Relaxed crystal structures

KZn2(BO3)Br2 (R32), relaxed in r2SCAN:
{"group": "R32", "cell": {"a": 4.967, "c": 28.367}, "sites": [["K", "3a", 0, 0, 0], ["Zn", "6c", 0, 0, 0.1917], ["B", "3b", 0, 0, 0.5], ["O", "9e", 0.7234, 0, 0.5], ["Br", "6c", 0, 0, 0.2763]]}

CuCd2BS4 (I-4), relaxed in r2SCAN:
{"group": "I-4", "cell": {"a": 5.458, "c": 10.205}, "sites": [["Cu", "2a", 0, 0, 0], ["Cd", "2b", 0, 0, 0.5], ["Cd", "2c", 0, 0.5, 0.25], ["B", "2d", 0, 0.5, 0.75], ["S", "8g", 0.184, 0.2798, 0.8635]]}

BaBS3 (P21/c), relaxed in r2SCAN:
{"group": "P2_1/c", "cell": {"a": 4.438, "b": 12.908, "c": 9.066, "beta": 87.89}, "sites": [["Ba", "4e", 0.2355, 0.1807, 0.4587], ["B", "4e", -0.2115, 0.1083, 0.1811], ["S", "4e", -0.0795, 0.0759, 0.9938], ["S", "4e", 0.7502, 0.0233, 0.3352], ["S", "4e", -0.283, 0.2473, 0.1991]]}
